Relaxed structures from a DFT study of atomic H adsorbed on hydroxylated α-Al2O3(1-102), with 4.1 terminal OH and 4.1 bridging OH per nm²

They can include metastable forms and reference structures, such as a clean host or a free molecule. Learned potentials proposed many of the starting structures, and made any amorphous part.

A slab (Al60H21O100, net moment 1 μB), relaxed in r2SCAN+rVV10 with the first 65 atoms held:
181
Lattice="10.7983 0 0 0.6738 11.2722 0 0 0 30" pbc="T T F"
H 9.309 0.597 5
H 5.128 2.852 5.002
H 0.938 5.106 5
H 7.551 7.364 5.001
H 3.372 9.616 5.002
O 9.184 0.006 5.743
O 5 2.26 5.744
O 0.815 4.515 5.743
O 7.428 6.771 5.744
O 3.245 9.024 5.744
H 6.199 1.309 6.363
H 2.016 3.564 6.362
H 8.631 5.818 6.363
H 4.444 8.073 6.362
H 11.059 10.328 6.363
O 6.59 0.655 7.027
O 2.405 2.909 7.026
O 9.019 5.164 7.027
O 4.834 7.418 7.027
O 0.65 9.673 7.026
O 1.938 0.255 7.116
O 8.552 2.51 7.116
O 4.368 4.764 7.116
O 10.981 7.018 7.116
O 6.796 9.273 7.116
Al 8.48 0.653 7.254
Al 4.296 2.907 7.255
Al 10.91 5.162 7.255
Al 6.725 7.416 7.255
Al 2.541 9.671 7.255
Al 1.013 1.689 7.575
Al 7.627 3.944 7.575
Al 3.443 6.198 7.575
Al 10.056 8.452 7.575
Al 5.872 10.707 7.576
O 10.252 0.896 8.113
O 4.387 1.123 8.067
O 6.068 3.151 8.114
O 0.202 3.378 8.067
O 1.883 5.405 8.114
O 6.816 5.633 8.067
O 8.497 7.659 8.114
O 2.631 7.887 8.067
O 4.312 9.914 8.114
O 9.245 10.141 8.067
Al 2.867 0.288 8.807
Al 9.481 2.543 8.807
Al 5.297 4.797 8.807
Al 1.112 7.052 8.807
Al 7.726 9.306 8.807
Al 6.195 1.466 8.877
Al 2.01 3.721 8.877
Al 8.624 5.976 8.878
Al 4.439 8.23 8.877
Al 11.053 10.484 8.877
O 7.992 1.322 9.22
O 1.819 1.793 9.235
O 3.807 3.576 9.22
O 8.433 4.047 9.235
O 10.421 5.831 9.22
O 4.249 6.301 9.235
O 6.236 8.085 9.22
O 10.862 8.556 9.235
O 2.051 10.34 9.22
O 6.678 10.811 9.236
O 10.091 2.16 10.538
O 5.913 4.407 10.539
O 1.724 6.662 10.536
O 8.341 8.915 10.537
O 4.157 11.171 10.535
O 5.495 1.723 10.558
O 1.307 3.978 10.554
O 7.923 6.227 10.561
O 3.737 8.484 10.555
O 10.35 10.744 10.557
Al 8.592 0.935 10.906
Al 1.099 2.061 10.928
Al 4.404 3.176 10.9
Al 7.723 4.312 10.928
Al 11.015 5.431 10.902
Al 3.533 6.568 10.928
Al 6.835 7.686 10.9
Al 10.15 8.824 10.931
Al 2.645 9.941 10.9
Al 5.965 11.08 10.93
O 7.098 0.098 11.629
O 1.231 0.348 11.606
O 2.915 2.347 11.625
O 7.847 2.61 11.625
O 3.662 4.856 11.608
O 5.344 6.856 11.628
O 10.268 7.107 11.621
O 1.154 9.107 11.621
O 6.093 9.365 11.609
O 9.526 4.607 11.652
Al 3.037 0.636 12.306
Al 6.358 1.77 12.347
Al 9.653 2.893 12.35
Al 2.172 4.023 12.334
Al 5.465 5.143 12.306
Al 1.282 7.398 12.308
Al 4.598 8.536 12.332
Al 7.899 9.659 12.306
Al 11.21 10.799 12.335
Al 8.784 6.276 12.355
O 4.846 0.543 12.703
O 9.448 0.982 12.689
O 0.669 2.794 12.695
O 5.269 3.231 12.689
O 7.279 5.049 12.707
O 1.079 5.48 12.678
O 3.091 7.304 12.7
O 7.698 7.732 12.689
O 9.704 9.565 12.697
O 3.51 9.991 12.677
O 2.328 0.899 14
O 6.951 1.38 14.027
O 2.771 3.63 14.009
O 4.761 5.416 14.002
O 0.559 7.654 13.996
O 5.191 8.14 14.012
O 7.178 9.922 13.997
O 1.016 10.373 13.999
O 8.975 3.161 14.067
O 9.365 5.858 14.087
Al 5.452 0.149 14.43
Al 8.768 1.27 14.393
Al 1.275 2.403 14.422
Al 4.554 3.486 14.365
Al 7.892 4.605 14.399
Al 0.395 5.719 14.364
Al 3.705 6.92 14.43
Al 6.975 8.003 14.355
Al 10.339 9.189 14.418
Al 2.801 10.247 14.357
O 4.689 1.804 15.132
O 0.513 4.052 15.109
O 7.138 6.313 15.141
O 8.808 8.36 15.145
O 2.931 8.564 15.124
O 9.553 10.824 15.135
O 10.586 1.519 15.151
O 6.389 3.839 15.188
O 2.191 6.085 15.168
O 4.606 10.588 15.172
Al 3.124 1.004 15.667
Al 5.56 5.528 15.659
Al 1.372 7.763 15.655
Al 7.995 10.041 15.653
Al 8.915 6.652 15.911
Al 6.453 2.018 15.979
Al 9.918 3.134 15.956
Al 2.264 4.297 15.99
Al 4.696 8.812 15.99
Al 11.305 11.046 16.019
O 6.363 0.172 16.117
O 2.211 2.444 16.113
O 4.636 6.958 16.115
O 11.243 9.19 16.105
O 8.325 1.996 16.213
O 4.165 4.304 16.206
O 8.787 4.685 16.199
O 10.777 6.537 16.212
O 6.601 8.802 16.201
O 2.401 11.059 16.229
H 8.699 1.323 16.879
H 4.553 3.663 16.878
H 0.431 5.867 16.869
H 6.972 8.147 16.864
H 2.799 10.403 16.887
H 8.258 4.521 16.994
O 9.837 0.311 17.521
O 5.804 2.727 17.488
O 1.531 4.964 17.486
O 8.136 7.051 17.468
O 4.005 9.457 17.5
H 1.065 4.287 17.997
H 10.316 0.921 18.091
H 8.658 7.307 18.229
H 5.726 2.187 18.274
H 3.888 8.878 18.254

A slab (Al60H21O100, net moment 1 μB), relaxed in r2SCAN+rVV10 with the first 65 atoms held:
181
Lattice="10.7983 0 0 0.6738 11.2722 0 0 0 30" pbc="T T F"
H 9.309 0.597 5
H 5.128 2.852 5.002
H 0.938 5.106 5
H 7.551 7.364 5.001
H 3.372 9.616 5.002
O 9.184 0.006 5.743
O 5 2.26 5.744
O 0.815 4.515 5.743
O 7.428 6.771 5.744
O 3.245 9.024 5.744
H 6.199 1.309 6.363
H 2.016 3.564 6.362
H 8.631 5.818 6.363
H 4.444 8.073 6.362
H 11.059 10.328 6.363
O 6.59 0.655 7.027
O 2.405 2.909 7.026
O 9.019 5.164 7.027
O 4.834 7.418 7.027
O 0.65 9.673 7.026
O 1.938 0.255 7.116
O 8.552 2.51 7.116
O 4.368 4.764 7.116
O 10.981 7.018 7.116
O 6.796 9.273 7.116
Al 8.48 0.653 7.254
Al 4.296 2.907 7.255
Al 10.91 5.162 7.255
Al 6.725 7.416 7.255
Al 2.541 9.671 7.255
Al 1.013 1.689 7.575
Al 7.627 3.944 7.575
Al 3.443 6.198 7.575
Al 10.056 8.452 7.575
Al 5.872 10.707 7.576
O 10.252 0.896 8.113
O 4.387 1.123 8.067
O 6.068 3.151 8.114
O 0.202 3.378 8.067
O 1.883 5.405 8.114
O 6.816 5.633 8.067
O 8.497 7.659 8.114
O 2.631 7.887 8.067
O 4.312 9.914 8.114
O 9.245 10.141 8.067
Al 2.867 0.288 8.807
Al 9.481 2.543 8.807
Al 5.297 4.797 8.807
Al 1.112 7.052 8.807
Al 7.726 9.306 8.807
Al 6.195 1.466 8.877
Al 2.01 3.721 8.877
Al 8.624 5.976 8.878
Al 4.439 8.23 8.877
Al 11.053 10.484 8.877
O 7.992 1.322 9.22
O 1.819 1.793 9.235
O 3.807 3.576 9.22
O 8.433 4.047 9.235
O 10.421 5.831 9.22
O 4.249 6.301 9.235
O 6.236 8.085 9.22
O 10.862 8.556 9.235
O 2.051 10.34 9.22
O 6.678 10.811 9.236
O 10.09 2.154 10.535
O 5.91 4.406 10.54
O 1.73 6.66 10.536
O 8.341 8.917 10.534
O 4.155 11.177 10.539
O 5.492 1.722 10.559
O 1.311 3.975 10.555
O 7.92 6.228 10.557
O 3.739 8.488 10.556
O 10.351 10.742 10.557
Al 8.591 0.93 10.905
Al 1.094 2.064 10.921
Al 4.406 3.179 10.902
Al 7.722 4.313 10.932
Al 11.016 5.428 10.9
Al 3.538 6.566 10.931
Al 6.835 7.687 10.9
Al 10.149 8.82 10.93
Al 2.645 9.944 10.899
Al 5.966 11.082 10.93
O 7.097 0.097 11.631
O 1.232 0.354 11.616
O 2.912 2.355 11.644
O 7.843 2.604 11.617
O 9.527 4.599 11.63
O 3.661 4.853 11.624
O 5.344 6.854 11.628
O 10.275 7.105 11.607
O 1.159 9.111 11.622
O 6.091 9.369 11.607
Al 3.037 0.64 12.31
Al 6.362 1.772 12.349
Al 9.631 2.895 12.339
Al 2.178 4.022 12.349
Al 5.481 5.142 12.316
Al 8.778 6.274 12.341
Al 1.284 7.398 12.303
Al 4.604 8.538 12.33
Al 7.9 9.656 12.306
Al 11.204 10.794 12.338
O 4.845 0.545 12.709
O 9.45 0.979 12.693
O 0.656 2.802 12.68
O 5.262 3.224 12.689
O 7.284 5.039 12.711
O 1.089 5.475 12.683
O 3.096 7.311 12.697
O 7.695 7.737 12.676
O 9.706 9.558 12.696
O 3.511 9.998 12.68
O 2.312 0.923 14.024
O 6.95 1.383 14.033
O 4.749 5.404 14.002
O 9.379 5.882 14.012
O 0.567 7.665 13.987
O 5.2 8.139 14.012
O 7.189 9.919 13.998
O 1.016 10.376 14.007
O 8.98 3.145 14.053
O 2.753 3.589 14.085
Al 0.352 5.73 14.35
Al 2.792 10.222 14.345
Al 5.486 0.149 14.425
Al 8.778 1.285 14.409
Al 1.19 2.401 14.37
Al 4.582 3.479 14.372
Al 3.726 6.927 14.419
Al 7 7.991 14.359
Al 10.316 9.168 14.424
Al 7.94 4.62 14.459
O 4.663 1.797 15.144
O 0.544 4.045 15.114
O 2.204 6.106 15.143
O 7.119 6.316 15.119
O 2.941 8.563 15.123
O 9.551 10.819 15.122
O 10.596 1.517 15.183
O 6.365 3.819 15.18
O 8.802 8.336 15.165
O 4.623 10.573 15.151
Al 3.165 0.921 15.638
Al 1.374 7.767 15.642
Al 5.578 5.515 15.656
Al 7.998 10.027 15.663
Al 2.284 4.41 15.922
Al 6.458 2.035 16.006
Al 9.822 3.282 16.012
Al 8.884 6.562 15.993
Al 4.718 8.796 15.984
Al 11.306 11.038 15.991
O 6.373 0.177 16.12
O 8.787 4.732 16.132
O 4.639 6.944 16.115
O 11.255 9.193 16.108
O 8.332 2.008 16.239
O 4.149 4.293 16.201
O 10.792 6.543 16.185
O 6.6 8.804 16.207
O 2.428 11.058 16.23
O 2.218 2.397 16.266
H 8.698 1.364 16.917
H 1.495 2.232 16.913
H 4.527 3.658 16.891
H 0.422 5.897 16.85
H 6.999 8.155 16.876
H 2.822 10.39 16.886
O 9.943 0.349 17.52
O 5.72 2.69 17.494
O 1.598 4.962 17.474
O 8.194 7.24 17.497
O 4.01 9.461 17.485
H 1.075 4.309 17.961
H 3.896 8.891 18.246
H 5.68 2.17 18.296
H 8.086 6.662 18.253
H 10.528 11.015 18.256

A slab (Al60H21O100, net moment 1 μB), relaxed in r2SCAN+rVV10 with the first 65 atoms held:
181
Lattice="10.7983 0 0 0.6738 11.2722 0 0 0 30" pbc="T T F"
H 9.309 0.597 5
H 5.128 2.852 5.002
H 0.938 5.106 5
H 7.551 7.364 5.001
H 3.372 9.616 5.002
O 9.184 0.006 5.743
O 5 2.26 5.744
O 0.815 4.515 5.743
O 7.428 6.771 5.744
O 3.245 9.024 5.744
H 6.199 1.309 6.363
H 2.016 3.564 6.362
H 8.631 5.818 6.363
H 4.444 8.073 6.362
H 11.059 10.328 6.363
O 6.59 0.655 7.027
O 2.405 2.909 7.026
O 9.019 5.164 7.027
O 4.834 7.418 7.027
O 0.65 9.673 7.026
O 1.938 0.255 7.116
O 8.552 2.51 7.116
O 4.368 4.764 7.116
O 10.981 7.018 7.116
O 6.796 9.273 7.116
Al 8.48 0.653 7.254
Al 4.296 2.907 7.255
Al 10.91 5.162 7.255
Al 6.725 7.416 7.255
Al 2.541 9.671 7.255
Al 1.013 1.689 7.575
Al 7.627 3.944 7.575
Al 3.443 6.198 7.575
Al 10.056 8.452 7.575
Al 5.872 10.707 7.576
O 10.252 0.896 8.113
O 4.387 1.123 8.067
O 6.068 3.151 8.114
O 0.202 3.378 8.067
O 1.883 5.405 8.114
O 6.816 5.633 8.067
O 8.497 7.659 8.114
O 2.631 7.887 8.067
O 4.312 9.914 8.114
O 9.245 10.141 8.067
Al 2.867 0.288 8.807
Al 9.481 2.543 8.807
Al 5.297 4.797 8.807
Al 1.112 7.052 8.807
Al 7.726 9.306 8.807
Al 6.195 1.466 8.877
Al 2.01 3.721 8.877
Al 8.624 5.976 8.878
Al 4.439 8.23 8.877
Al 11.053 10.484 8.877
O 7.992 1.322 9.22
O 1.819 1.793 9.235
O 3.807 3.576 9.22
O 8.433 4.047 9.235
O 10.421 5.831 9.22
O 4.249 6.301 9.235
O 6.236 8.085 9.22
O 10.862 8.556 9.235
O 2.051 10.34 9.22
O 6.678 10.811 9.236
O 10.093 2.153 10.537
O 5.911 4.406 10.538
O 1.728 6.662 10.536
O 8.335 8.923 10.539
O 4.158 11.171 10.539
O 5.494 1.718 10.561
O 1.308 3.975 10.556
O 7.921 6.235 10.557
O 3.739 8.486 10.558
O 10.35 10.741 10.555
Al 8.586 0.922 10.902
Al 1.104 2.059 10.928
Al 4.406 3.177 10.9
Al 7.721 4.315 10.931
Al 11.014 5.433 10.9
Al 3.536 6.57 10.929
Al 6.836 7.698 10.906
Al 10.142 8.825 10.928
Al 2.648 9.939 10.9
Al 5.968 11.075 10.929
O 1.233 0.348 11.608
O 2.915 2.347 11.628
O 7.839 2.598 11.621
O 9.524 4.598 11.622
O 3.664 4.855 11.609
O 5.342 6.861 11.629
O 10.274 7.112 11.606
O 1.159 9.111 11.625
O 6.091 9.373 11.625
O 7.097 0.098 11.653
Al 3.035 0.634 12.306
Al 9.651 2.889 12.308
Al 2.168 4.027 12.332
Al 5.47 5.15 12.306
Al 8.781 6.29 12.335
Al 1.282 7.399 12.306
Al 4.603 8.533 12.348
Al 11.214 10.786 12.335
Al 6.355 1.767 12.355
Al 7.898 9.657 12.35
O 4.85 0.54 12.707
O 9.448 0.971 12.679
O 0.661 2.795 12.7
O 5.269 3.223 12.689
O 7.275 5.056 12.697
O 1.081 5.482 12.678
O 3.091 7.306 12.703
O 7.692 7.745 12.689
O 9.712 9.557 12.695
O 3.514 9.994 12.689
O 2.331 0.907 14.002
O 8.928 3.145 13.996
O 2.761 3.631 14.012
O 4.749 5.413 13.998
O 9.384 5.864 14
O 0.572 7.662 14.001
O 5.196 8.143 14.027
O 1.015 10.393 14.011
O 6.936 1.349 14.088
O 7.22 9.924 14.068
Al 5.463 0.096 14.399
Al 8.764 1.21 14.364
Al 1.275 2.411 14.43
Al 4.546 3.494 14.355
Al 7.91 4.68 14.418
Al 0.371 5.738 14.357
Al 3.696 6.912 14.431
Al 7.013 8.033 14.393
Al 10.317 9.165 14.422
Al 2.798 10.249 14.365
O 4.708 1.804 15.142
O 6.379 3.851 15.146
O 0.502 4.055 15.124
O 7.124 6.315 15.135
O 2.933 8.567 15.133
O 9.555 10.814 15.11
O 10.559 1.575 15.168
O 2.176 6.079 15.172
O 8.83 8.281 15.151
O 4.633 10.602 15.188
Al 3.131 1.019 15.659
Al 9.741 3.253 15.655
Al 5.565 5.532 15.653
Al 1.368 7.767 15.667
Al 6.487 2.143 15.912
Al 2.266 4.303 15.99
Al 8.875 6.536 16.02
Al 4.697 8.782 15.978
Al 8.162 9.897 15.956
Al 11.307 11.06 15.989
O 2.206 2.449 16.116
O 8.814 4.681 16.105
O 4.608 6.936 16.118
O 11.253 9.206 16.114
O 6.358 0.175 16.201
O 8.348 2.028 16.212
O 4.171 4.293 16.202
O 10.77 6.55 16.23
O 6.57 8.759 16.214
O 2.409 11.067 16.206
H 8.802 1.357 16.87
H 4.542 3.638 16.865
H 0.37 5.893 16.887
H 6.944 8.084 16.878
H 2.798 10.426 16.878
H 5.829 0.013 16.995
O 9.899 0.454 17.485
O 5.708 2.542 17.469
O 1.575 4.947 17.5
O 8.078 7.072 17.52
O 4.049 9.489 17.488
H 10.105 11.049 17.994
H 8.556 7.68 18.093
H 6.23 2.8 18.23
H 1.454 4.368 18.253
H 3.97 8.948 18.274
